Relaxed structures from a DFT study of a Ga dangling bond (backed by two As and one O) near the interface of Al2O3 on cation-terminated In0.5Ga0.5As(001)

They can include metastable forms and reference structures, such as a clean host or a free molecule. Learned potentials proposed many of the starting structures, and made any amorphous part.

A reaction's end (Al58As48Ga28H2In28O98), relaxed in r2SCAN:
262
Lattice="11.849 0 0 0 11.7451 0 0.4268 0.5867 31.418" pbc="T T T"
In 6.539 5.631 0.02
In 0.475 0.114 0.06
Ga 9.109 3.136 0.101
O 7.893 10.598 0.13
Ga 2.675 3.312 0.241
In 11.443 6.609 0.274
In 6.149 0.066 0.455
Ga 2.926 9.174 0.861
Ga 8.99 9.279 0.852
As 4.399 4.745 1.518
As 7.666 1.815 1.661
As 10.274 4.714 1.663
As 7.551 7.471 1.748
As 1.697 1.67 1.827
As 1.564 7.471 1.831
As 10.566 10.782 1.888
As 4.442 10.635 2.008
In 0.07 3.224 3.123
In 5.943 3.275 3.08
Ga 9.041 0.371 3.228
Ga 3.125 6.088 3.192
Ga 8.903 6.079 3.246
In 6.02 8.969 3.286
In 0.103 9.119 3.321
Ga 3.026 0.354 3.397
As 1.711 4.641 4.637
As 7.658 10.546 4.628
As 4.483 1.804 4.721
As 10.331 1.845 4.717
As 7.542 4.635 4.697
As 4.356 7.598 4.735
As 10.318 7.577 4.679
As 1.707 10.553 4.796
In 6.058 0.251 6.137
In 0.117 6.132 6.122
Ga 8.98 9.081 6.135
In 11.911 0.317 6.168
Ga 3.061 3.224 6.162
Ga 8.944 3.234 6.187
In 5.998 6.143 6.175
Ga 3.05 9.087 6.232
As 7.613 1.734 7.648
As 1.693 1.762 7.632
As 4.405 4.679 7.647
As 10.345 4.692 7.621
As 1.673 7.605 7.648
As 7.605 7.636 7.62
As 4.442 10.564 7.642
As 10.328 10.552 7.616
Ga 3.056 0.286 9.089
Ga 8.981 0.266 9.102
In 6.013 3.213 9.109
In 11.93 3.216 9.108
Ga 3.047 6.144 9.099
Ga 8.987 6.168 9.073
In 6.013 9.085 9.122
In 11.913 9.085 9.097
As 1.666 10.566 10.544
As 4.411 1.749 10.571
As 10.348 1.726 10.579
As 1.666 4.713 10.568
As 7.627 4.709 10.55
As 4.422 7.582 10.574
As 10.342 7.598 10.58
As 7.621 10.548 10.579
In 6.053 0.314 12.033
Ga 3.034 3.24 11.997
Ga 8.994 3.243 12.009
Ga 3.008 9.054 11.967
Ga 8.965 9.052 12.032
In 11.941 0.263 12.076
In 6.051 6.153 12.076
In 11.941 6.155 12.093
As 4.398 10.515 13.357
As 1.66 1.832 13.484
As 7.634 1.828 13.492
As 4.416 4.666 13.488
As 10.318 10.495 13.5
As 10.361 4.651 13.551
As 7.656 7.6 13.579
As 1.671 7.662 13.552
Ga 3.078 0.285 14.744
Ga 8.996 0.307 14.888
Ga 3.058 6.136 14.932
In 5.99 9.151 14.897
In 5.972 3.207 15.012
In 11.937 3.228 15.11
Ga 9.021 6.079 15.066
In 11.811 9.006 15.071
As 1.615 10.717 16.206
As 4.503 1.479 16.331
As 7.466 10.78 16.303
As 4.503 7.575 16.381
As 10.374 1.591 16.497
As 7.649 4.555 16.529
As 1.776 4.726 16.487
As 10.384 7.449 16.684
Ga 2.907 9.07 17.406
Ga 8.766 9.13 17.495
Ga 3.08 2.924 17.623
In 6.425 6.459 17.793
In 0.435 0.496 18.02
Ga 8.886 2.833 18.002
O 1.534 8.019 18.148
In 6.095 0.408 18.279
In 0.505 6.203 18.307
O 7.388 8.18 18.388
O 1.632 2.138 18.578
O 7.865 1.508 18.923
O 4.351 3.345 18.936
H 9.655 3.72 19.017
O 2.829 10.039 19.086
O 8.765 10.183 19.119
O 3.387 6.036 19.506
O 4.349 0.715 19.595
Al 1.372 9.002 19.586
O 5.745 10.265 19.67
O 0.75 4.638 19.762
Al 4.598 4.852 19.78
O 6.089 5.845 19.787
Al 7.24 9.314 19.758
O 11.52 9.35 19.831
O 11.685 11.776 19.953
Al 1.175 2.968 20.066
Al 10.214 10.657 20.124
Al 4.061 10.801 20.141
O 11.816 6.972 20.468
Al 4.4 2.26 20.57
Al 8.041 1.487 20.744
O 11.492 2.515 20.815
O 6.302 2.216 20.894
O 2.291 8.332 20.944
Al 3.126 6.826 20.992
O 9.605 0.504 21.112
O 2.626 2.941 21.082
Al 0.489 5.526 21.247
O 7.224 8.225 21.192
Al 11.034 8.354 21.334
O 4.78 4.038 21.368
Al 6.229 6.727 21.356
O 9.618 9.557 21.41
O 8.596 3.109 21.498
Al 11.455 0.858 21.631
O 3.223 10.628 21.797
Al 10.325 3.297 21.94
Al 6.739 3.701 21.905
O 7.374 11.935 21.914
O 2.155 5.672 21.99
O 4.581 6.941 21.981
O 4.334 1.212 22.167
O 10.99 4.92 22.231
O 1.281 0.932 22.383
Al 3.101 4.088 22.431
O 6.958 5.451 22.355
O 9.926 7.403 22.467
Al 8.524 8.565 22.492
O 0.367 9.061 22.519
Al 2.186 9.258 22.467
Al 6.015 1.099 22.604
Al 9.009 11.501 22.802
Al 2.905 12.116 22.814
O 10.892 11.451 23.028
O 11.042 2.325 23.245
O 6.549 2.707 23.356
Al 10.309 6.039 23.487
O 1.636 3.753 23.603
O 2.911 8.106 23.631
O 4.191 4.755 23.693
O 8.579 9.974 23.668
Al 1.074 2.065 23.789
Al 3.837 6.565 23.799
O 7.635 7.695 23.828
Al 11.835 10.231 23.815
O 8.863 1.176 23.946
Al 7.298 5.997 24.043
O 1.82 10.338 24.067
O 8.979 5.183 24.236
O 6.196 0.466 24.371
O 2.828 1.292 24.355
O 11.784 6.366 24.436
Al 7.356 1.784 24.6
Al 1.214 5.111 24.725
O 5.314 6.813 24.728
Al 10.342 1.678 24.893
Al 8.202 8.944 25.094
Al 2.43 8.985 25.095
O 12.121 1.45 25.23
Al 5.068 4.648 25.239
O 6.828 4.787 25.247
O 2.662 5.944 25.249
O 11.047 9.557 25.234
O 6.38 9.546 25.388
O 9.5 7.565 25.552
Al 8.565 4.143 25.706
Al 11.431 7.771 25.703
O 10.265 3.358 25.777
Al 6.102 11.227 25.846
Al 3.721 1.461 25.881
Al 5.423 8.16 25.891
O 4.657 3.023 25.962
O 7.855 2.522 26.069
O 1.272 8.315 26.212
O 3.755 8.756 26.216
O 9.774 0.497 26.267
O 1.064 4.303 26.306
O 4.596 11.8 26.536
O 8.615 9.7 26.693
Al 10.31 10.505 26.696
Al 0.766 1.046 26.839
O 4.562 5.357 26.902
Al 2.648 5.105 27.018
O 11.166 6.565 27.05
O 2.421 1.488 27.122
Al 11.446 3.664 27.086
Al 9.402 6.649 27.054
O 6.595 7.471 27.08
O 12.121 11.172 27.061
O 6.97 12.049 27.2
O 8.751 5.037 27.254
Al 8.485 1.271 27.362
Al 2.624 8.095 27.597
Al 4.886 3.659 27.734
O 11.574 2.067 27.867
O 1.944 6.45 27.982
Al 7.65 8.835 28.032
Al 5.625 6.329 28.126
O 3.132 3.808 28.207
O 10.841 9.449 28.21
Al 12.133 6.204 28.449
O 4.189 7.557 28.408
O 6.073 9.709 28.439
Al 5.438 12.097 28.352
O 4.94 2.086 28.466
O 8.834 2.658 28.538
O 6.296 4.609 28.473
O 8.884 7.46 28.465
Al 12.23 10.414 28.62
Al 8.041 4.213 28.72
O 11.772 4.492 28.684
O 1.978 9.522 28.689
Al 3.107 1.951 28.756
O 9.255 12.041 28.813
O 3.733 11.898 29.144
Al 10.571 1.414 29.223
Al 5.212 8.563 29.431
Al 10.009 8.472 29.46
O 8.452 9.497 29.52
O 6.206 7.111 29.745
O 11.452 7.181 29.68
O 11.764 11.772 29.718
Al 3.041 10.471 29.763
Al 8.094 11.155 29.788
O 6.538 12.024 29.83
O 1.742 2.13 29.915
Al 0.656 3.534 30.019
O 8.344 4.746 30.435
O 10.908 2.676 30.569
O 4.196 9.378 30.587
H 4.145 3.257 30.69
O 1.504 4.652 31.066
O 10.471 8.812 31.181
O 2.151 10.778 31.248

A reaction's end (Al58As48Ga28H2In28O98), relaxed in r2SCAN:
262
Lattice="11.849 0 0 0 11.7451 0 0.4268 0.5867 31.418" pbc="T T T"
In 0.446 0.139 0.011
Ga 9.077 3.146 0.134
In 6.454 5.593 0.058
O 7.895 10.59 0.123
In 11.474 6.515 0.182
In 6.191 0.075 0.498
Ga 8.983 9.246 0.842
Ga 2.914 9.177 0.865
As 4.444 4.479 1.462
As 7.718 1.801 1.715
As 10.26 4.74 1.672
As 7.552 7.455 1.741
As 1.606 7.401 1.78
As 10.579 10.733 1.862
As 1.523 1.475 2.049
As 4.478 10.604 2.009
H 0.54 0.638 2.848
In 6.051 3.318 3.147
Ga 3.267 5.995 3.069
Ga 9.114 0.356 3.239
In 0.088 3.379 3.189
Ga 8.919 6.111 3.266
In 6.07 8.953 3.305
In 0.172 9.081 3.277
Ga 3.168 0.294 3.49
As 1.819 4.682 4.65
As 7.709 10.542 4.639
As 10.393 1.857 4.728
As 4.395 7.546 4.705
As 10.374 7.584 4.68
As 4.577 1.808 4.764
As 7.638 4.64 4.764
As 1.765 10.496 4.814
In 0.175 6.136 6.125
Ga 9.03 9.076 6.143
In 6.118 0.228 6.173
In 0.12 0.3 6.159
Ga 3.111 3.203 6.176
Ga 9.014 3.216 6.23
In 6.039 6.137 6.183
Ga 3.102 9.024 6.234
As 1.738 1.743 7.64
As 10.415 4.686 7.64
As 7.652 7.628 7.628
As 4.484 10.527 7.646
As 10.376 10.551 7.621
As 7.664 1.723 7.677
As 4.448 4.67 7.66
As 1.718 7.587 7.677
Ga 3.102 0.262 9.089
Ga 9.028 0.254 9.119
In 0.134 3.199 9.122
In 6.051 3.203 9.121
Ga 3.088 6.122 9.118
Ga 9.033 6.159 9.077
In 6.057 9.068 9.134
In 11.951 9.079 9.104
As 4.446 1.734 10.577
As 10.389 1.719 10.594
As 1.707 4.697 10.588
As 7.666 4.702 10.556
As 4.459 7.57 10.587
As 10.378 7.592 10.589
As 7.659 10.537 10.59
As 1.703 10.557 10.553
In 6.084 0.301 12.039
Ga 3.07 3.223 12.009
Ga 9.025 3.233 12.015
Ga 3.039 9.042 11.973
Ga 8.996 9.04 12.041
In 11.975 0.25 12.084
In 6.084 6.139 12.083
In 11.971 6.143 12.098
As 4.423 10.507 13.364
As 1.686 1.822 13.495
As 7.66 1.821 13.497
As 4.446 4.656 13.497
As 10.343 10.488 13.508
As 10.385 4.644 13.559
As 7.68 7.59 13.588
As 1.695 7.654 13.558
Ga 3.098 12.016 14.751
Ga 9.015 0.297 14.892
Ga 3.079 6.127 14.933
In 6.008 9.138 14.903
In 5.996 3.196 15.017
In 11.952 3.214 15.114
Ga 9.039 6.069 15.07
In 11.83 8.995 15.075
As 1.625 10.713 16.212
As 4.511 1.479 16.335
As 7.475 10.778 16.305
As 4.511 7.57 16.389
As 10.383 1.584 16.507
As 7.666 4.549 16.535
As 1.787 4.721 16.485
As 10.391 7.446 16.688
Ga 2.909 9.064 17.413
Ga 8.769 9.127 17.497
Ga 3.079 2.92 17.622
In 6.432 6.451 17.792
In 0.438 0.487 18.029
Ga 8.889 2.826 18.007
O 1.531 8.014 18.151
In 6.086 0.406 18.277
In 0.5 6.198 18.292
O 7.389 8.175 18.386
O 1.629 2.137 18.578
O 7.852 1.509 18.927
O 4.343 3.345 18.941
H 9.658 3.706 19.029
O 2.813 10.038 19.091
O 8.753 10.183 19.123
O 3.378 6.038 19.507
O 4.337 0.716 19.602
Al 1.353 8.999 19.584
Al 7.226 9.315 19.748
O 5.73 10.263 19.663
O 0.744 4.646 19.759
Al 4.588 4.854 19.779
O 6.078 5.848 19.789
O 11.5 9.352 19.824
O 11.673 11.778 19.965
Al 1.165 2.974 20.059
Al 10.2 10.664 20.124
Al 4.046 10.802 20.142
O 11.807 6.982 20.473
Al 4.383 2.26 20.571
Al 8.02 1.49 20.745
O 11.479 2.521 20.802
O 6.281 2.218 20.898
O 2.277 8.337 20.945
Al 3.114 6.833 20.989
O 9.585 0.511 21.114
O 2.612 2.947 21.081
Al 0.479 5.533 21.244
O 7.209 8.23 21.186
Al 11.015 8.36 21.331
O 4.766 4.045 21.372
Al 6.215 6.732 21.354
O 9.606 9.572 21.42
O 8.575 3.114 21.495
Al 11.435 0.871 21.636
O 3.212 10.633 21.801
Al 10.307 3.302 21.921
Al 6.719 3.703 21.905
O 7.349 11.936 21.915
O 2.145 5.682 21.993
O 4.567 6.951 21.985
O 4.311 1.22 22.177
O 10.975 4.922 22.222
O 1.266 0.935 22.386
Al 3.091 4.094 22.427
O 6.941 5.453 22.351
O 9.899 7.407 22.458
Al 8.501 8.572 22.489
O 0.35 9.072 22.515
Al 2.168 9.266 22.462
Al 5.993 1.101 22.609
Al 8.985 11.498 22.795
Al 2.887 12.117 22.824
O 10.868 11.463 23.04
O 11.022 2.317 23.22
O 6.53 2.709 23.358
Al 10.291 6.043 23.473
O 1.616 3.761 23.59
O 2.886 8.116 23.631
O 4.168 4.766 23.699
O 8.546 9.977 23.665
Al 1.056 2.075 23.78
Al 3.816 6.578 23.783
O 7.591 7.701 23.819
Al 11.815 10.239 23.81
O 8.833 1.175 23.938
Al 7.299 5.995 24.032
O 1.801 10.353 24.062
O 8.962 5.186 24.225
O 6.163 0.474 24.387
O 2.807 1.305 24.366
O 11.768 6.375 24.417
Al 7.333 1.784 24.602
Al 1.192 5.12 24.705
O 5.263 6.812 24.757
Al 10.319 1.667 24.865
Al 2.404 8.999 25.092
Al 8.159 8.951 25.088
O 12.099 1.473 25.223
O 6.806 4.803 25.242
O 11.025 9.559 25.222
Al 5.043 4.707 25.254
O 2.635 5.954 25.25
O 6.335 9.561 25.393
O 9.467 7.573 25.532
O 10.227 3.348 25.727
Al 8.535 4.145 25.696
Al 11.406 7.78 25.688
Al 3.688 1.499 25.892
Al 5.384 8.173 25.907
Al 6.06 11.242 25.873
O 4.606 3.071 26.002
O 7.822 2.528 26.071
O 1.25 8.32 26.209
O 3.722 8.789 26.218
O 9.752 0.499 26.257
O 1.05 4.301 26.285
O 4.564 11.852 26.569
O 8.579 9.715 26.677
Al 10.28 10.507 26.681
Al 0.743 1.052 26.828
O 4.529 5.385 26.932
Al 11.407 3.647 27.021
Al 2.617 5.135 26.983
O 11.151 6.58 27.02
Al 9.387 6.656 27.037
O 12.124 11.17 27.024
O 2.384 1.55 27.138
O 6.561 7.484 27.086
O 8.74 5.04 27.238
O 6.929 12.08 27.222
Al 8.46 1.272 27.354
Al 2.588 8.122 27.597
O 11.552 2.07 27.846
Al 4.865 3.697 27.761
O 1.911 6.452 27.998
Al 7.626 8.843 28.025
Al 5.61 6.351 28.157
O 10.8 9.489 28.195
O 3.09 3.886 28.279
Al 12.075 6.179 28.447
O 8.858 7.477 28.436
O 4.16 7.6 28.402
O 6.053 9.732 28.432
Al 5.402 12.148 28.386
O 4.878 2.144 28.546
O 8.853 2.661 28.523
O 6.299 4.622 28.468
O 11.618 4.481 28.587
Al 12.201 10.435 28.598
Al 8.054 4.224 28.722
O 1.946 9.539 28.692
Al 3.045 1.973 28.783
O 9.22 12.045 28.808
Al 10.506 1.462 29.194
O 3.669 11.937 29.155
Al 9.983 8.486 29.447
Al 5.198 8.59 29.435
O 8.421 9.502 29.512
O 11.39 7.221 29.613
O 11.764 11.825 29.666
O 6.191 7.139 29.758
Al 3.009 10.488 29.77
Al 8.059 11.158 29.787
O 6.508 12.047 29.856
O 1.738 2.277 29.989
Al 0.536 3.604 29.968
Ga 3.044 5.396 30.339
O 8.337 4.736 30.439
O 10.874 2.697 30.564
O 4.181 9.413 30.579
O 1.188 5.068 30.699
O 10.472 8.81 31.16
O 2.138 10.803 31.262

A reaction's end (Al58As48Ga28H2In28O98), relaxed in HSE06:
262
Lattice="11.849 0 0 0 11.7451 0 0.4268 0.5867 31.418" pbc="T T T"
In 6.511 5.638 0.026
In 0.503 0.101 0.076
Ga 9.086 3.129 0.074
O 7.873 10.583 0.125
Ga 2.67 3.304 0.237
In 11.418 6.609 0.273
In 6.146 0.05 0.461
Ga 2.93 9.161 0.846
Ga 8.97 9.268 0.842
As 4.401 4.729 1.524
As 7.656 1.805 1.657
As 10.266 4.701 1.652
As 1.695 1.669 1.835
As 1.55 7.468 1.823
As 7.537 7.459 1.756
As 10.563 10.767 1.877
As 4.444 10.618 2.013
In 0.059 3.219 3.121
In 5.945 3.263 3.083
Ga 9.039 0.364 3.22
Ga 3.115 6.081 3.185
Ga 8.903 6.068 3.244
In 6.017 8.959 3.296
In 0.098 9.113 3.318
Ga 3.028 0.343 3.398
As 1.7 4.634 4.634
As 7.653 10.54 4.628
As 4.485 1.796 4.722
As 10.331 1.835 4.715
As 7.536 4.626 4.697
As 4.353 7.585 4.735
As 10.319 7.569 4.677
As 1.698 10.545 4.795
In 6.057 0.244 6.137
In 0.114 6.125 6.121
Ga 8.979 9.073 6.134
In 11.908 0.31 6.166
Ga 3.056 3.218 6.159
Ga 8.942 3.225 6.187
In 5.994 6.134 6.173
Ga 3.046 9.078 6.231
As 7.607 1.727 7.649
As 1.685 1.756 7.631
As 4.406 4.672 7.646
As 10.347 4.685 7.62
As 1.665 7.598 7.648
As 7.598 7.627 7.619
As 10.33 10.546 7.616
As 4.444 10.556 7.639
Ga 3.054 0.279 9.087
Ga 8.98 0.259 9.103
In 6.01 3.207 9.108
In 11.928 3.211 9.107
Ga 3.045 6.138 9.1
Ga 8.984 6.161 9.073
In 6.011 9.079 9.119
In 11.911 9.08 9.096
As 1.661 10.559 10.545
As 4.413 1.743 10.57
As 10.351 1.721 10.579
As 1.66 4.706 10.568
As 7.619 4.702 10.55
As 4.425 7.578 10.574
As 10.344 7.594 10.578
As 7.613 10.542 10.579
In 6.049 0.308 12.032
Ga 3.033 3.233 11.998
Ga 8.991 3.235 12.009
Ga 3.008 9.049 11.97
Ga 8.963 9.046 12.032
In 11.941 0.26 12.074
In 6.049 6.149 12.075
In 11.941 6.154 12.088
As 4.4 10.514 13.362
As 1.656 1.824 13.488
As 7.627 1.82 13.492
As 4.419 4.661 13.486
As 10.362 4.651 13.545
As 10.32 10.494 13.498
As 7.65 7.595 13.579
As 1.666 7.656 13.553
Ga 3.078 0.281 14.758
Ga 8.992 0.299 14.89
Ga 3.058 6.13 14.934
In 5.99 9.149 14.896
In 5.971 3.204 15.008
In 11.935 3.232 15.1
Ga 9.022 6.076 15.065
In 11.813 9.01 15.065
As 1.606 10.715 16.22
As 4.511 1.483 16.339
As 7.463 10.768 16.31
As 4.506 7.573 16.378
As 10.372 1.603 16.488
As 7.641 4.556 16.525
As 1.77 4.718 16.489
As 10.395 7.446 16.675
Ga 2.906 9.063 17.413
Ga 8.766 9.113 17.497
Ga 3.078 2.92 17.637
In 6.419 6.454 17.798
In 0.42 0.513 18.01
Ga 8.872 2.83 18.004
O 1.536 8.012 18.16
In 6.099 0.4 18.28
In 0.509 6.2 18.306
O 7.386 8.168 18.388
O 1.627 2.137 18.587
O 7.855 1.503 18.928
O 4.346 3.343 18.949
H 9.641 3.722 19.019
O 2.844 10.025 19.091
O 8.773 10.161 19.118
O 3.386 6.027 19.52
O 4.367 0.71 19.6
Al 1.383 8.995 19.595
O 5.756 10.265 19.672
O 0.741 4.634 19.762
Al 4.594 4.846 19.796
O 6.081 5.84 19.786
Al 7.244 9.303 19.756
O 11.54 9.354 19.852
O 11.666 11.78 19.93
Al 1.178 2.969 20.075
Al 10.217 10.645 20.126
Al 4.07 10.799 20.145
O 11.817 6.968 20.465
Al 4.407 2.257 20.578
Al 8.043 1.485 20.75
O 11.497 2.509 20.826
O 6.306 2.218 20.901
Al 3.124 6.818 21.002
O 2.3 8.329 20.951
O 9.604 0.494 21.111
O 2.629 2.941 21.09
Al 0.485 5.523 21.246
O 7.224 8.213 21.19
Al 11.042 8.348 21.337
O 4.783 4.03 21.379
Al 6.228 6.717 21.355
O 9.621 9.538 21.402
O 8.603 3.103 21.499
Al 11.457 0.846 21.618
O 3.223 10.632 21.796
Al 10.329 3.289 21.947
Al 6.744 3.694 21.91
O 7.381 11.943 21.923
O 2.148 5.667 21.992
O 4.583 6.932 21.983
O 4.342 1.205 22.171
O 10.99 4.915 22.233
O 1.28 0.932 22.382
Al 3.098 4.09 22.436
O 6.964 5.444 22.351
O 9.93 7.395 22.466
Al 8.528 8.554 22.487
O 0.375 9.048 22.525
Al 2.191 9.259 22.467
Al 6.021 1.099 22.611
Al 9.019 11.497 22.799
Al 2.905 12.12 22.813
O 10.904 11.438 23.005
O 11.041 2.33 23.258
O 6.564 2.699 23.356
Al 10.311 6.037 23.49
O 1.638 3.751 23.608
O 2.917 8.105 23.626
O 4.187 4.763 23.695
O 8.585 9.965 23.655
Al 1.065 2.066 23.785
Al 3.839 6.567 23.8
O 7.636 7.692 23.827
Al 11.84 10.225 23.807
O 8.885 1.158 23.952
Al 7.311 5.992 24.038
O 1.823 10.331 24.061
O 8.982 5.184 24.242
O 6.212 0.466 24.378
O 2.828 1.288 24.356
O 11.783 6.363 24.441
Al 7.379 1.775 24.589
Al 1.214 5.112 24.724
O 5.307 6.819 24.734
Al 10.34 1.694 24.914
Al 8.207 8.947 25.087
Al 2.43 8.978 25.087
O 12.119 1.464 25.234
Al 5.064 4.67 25.241
O 6.825 4.795 25.241
O 2.658 5.946 25.246
O 11.056 9.564 25.232
O 6.386 9.556 25.395
O 9.505 7.574 25.547
Al 8.561 4.151 25.718
Al 11.431 7.775 25.701
O 10.266 3.371 25.797
Al 3.724 1.476 25.88
Al 5.426 8.169 25.891
Al 6.117 11.239 25.862
O 7.87 2.525 26.045
O 4.645 3.046 25.965
O 1.274 8.318 26.206
O 3.755 8.765 26.206
O 9.781 0.513 26.29
O 1.06 4.316 26.308
O 4.616 11.83 26.542
O 8.625 9.71 26.679
Al 10.317 10.516 26.69
Al 0.771 1.058 26.835
O 4.55 5.373 26.901
Al 2.643 5.116 27.013
O 2.424 1.495 27.12
Al 11.452 3.672 27.095
O 11.162 6.578 27.053
Al 9.399 6.666 27.051
O 6.593 7.484 27.082
O 12.126 11.186 27.058
O 6.983 12.064 27.217
O 8.73 5.066 27.253
Al 8.488 1.306 27.379
Al 2.63 8.103 27.586
Al 4.87 3.681 27.732
O 11.584 2.074 27.875
O 1.945 6.464 27.977
Al 7.657 8.855 28.021
Al 5.615 6.348 28.124
O 3.121 3.822 28.204
O 10.852 9.464 28.203
Al 12.135 6.215 28.445
O 4.19 7.574 28.398
O 6.088 9.715 28.44
Al 5.444 12.135 28.354
O 4.932 2.113 28.471
O 8.751 2.696 28.524
O 6.267 4.638 28.476
O 8.885 7.482 28.46
Al 0.401 10.412 28.603
Al 8.005 4.247 28.72
O 11.777 4.503 28.686
O 1.995 9.536 28.675
Al 3.104 1.965 28.753
O 9.267 12.091 28.846
O 3.742 11.914 29.138
Al 10.64 1.375 29.242
Al 10.013 8.488 29.448
Al 5.219 8.573 29.42
O 8.472 9.53 29.493
O 11.467 7.198 29.677
O 11.803 11.756 29.724
O 6.192 7.118 29.752
Al 3.057 10.484 29.751
Al 8.091 11.179 29.779
O 6.534 12.043 29.837
O 1.738 2.129 29.913
Al 0.654 3.533 30.018
O 8.314 4.763 30.441
O 10.901 2.675 30.553
O 4.202 9.384 30.574
H 4.143 3.245 30.685
O 1.5 4.638 31.072
O 10.447 8.793 31.179
O 2.172 10.782 31.238
